Relaxed structures from a DFT study of the aqueous cleavage of the Sn-O bond of Sn(OH)3-OGa(OH)2(H2O) (a cluster model of an oxide of In, Ga, Zn or Sn, such as IGZO or ITO) by OH⁻; 3 further explicit waters, hydrolysis

They can include metastable forms and fragments. Learned potentials proposed many of the starting structures.

The reactants' complex (1 Ga, 14 H, 11 O and 1 Sn atoms, charge -1, singlet), relaxed in B3LYP-D4 in a continuum of water:
27
pbc="F F F"
O 1.429 -2.661 -2.127
Ga 0.261 -1.32 -1.649
O -1.293 -1.774 -0.74
O -0.303 -0.34 -3.115
O 1.145 -0.167 -0.388
Sn 0.388 1.166 1.132
O -0.549 2.369 2.497
O 0.464 2.612 -0.333
O 2.284 1.612 1.739
O -1.488 1.917 -2.076
O -1.609 0.595 0.296
O -0.411 -3.024 1.585
O 0.223 -0.533 2.282
H 1.761 -3.132 -1.348
H -1.063 -2.349 0.026
H 0.421 -0.139 -3.727
H -0.136 -2.106 1.868
H -1.51 2.342 2.37
H -1.076 1.141 -2.533
H 2.576 0.977 2.411
H 2.041 0.087 -0.66
H -1.765 1.11 -0.543
H -0.191 -0.31 3.13
H -1.6 -0.371 -0.024
H 0.317 3.482 0.069
H 0.418 -3.498 1.426
H -0.735 2.316 -1.57

The products' complex (1 Ga, 14 H, 11 O and 1 Sn atoms, charge -1, singlet), relaxed in B3LYP-D4 in a continuum of water:
27
pbc="F F F"
O -2.84 0.997 0.664
Ga -1.481 0.836 1.931
O -0.803 -0.907 1.78
O -0.09 1.974 1.399
O -2.166 1.203 3.61
Sn 1.78 -0.761 -1
O 3.572 0.211 -1.13
O 1.286 -0.621 -2.974
O 0.729 1.215 -0.949
O -1.796 0.527 -1.719
O 2.412 -2.696 -1.231
O 1.934 -0.705 1.021
O -0.337 -1.531 -0.712
H -3.31 1.841 0.74
H -1.226 -1.541 2.378
H 0.635 1.98 2.043
H 1.055 -0.794 1.442
H 3.828 0.312 -2.059
H -2.409 0.649 -2.458
H 0.485 1.52 -0.009
H -1.464 1.248 4.276
H 2.75 -3.037 -0.388
H -0.96 -0.951 -1.216
H -0.146 1.137 -1.403
H 1.455 -1.469 -3.411
H -0.6 -1.393 0.253
H -2.292 0.754 -0.877
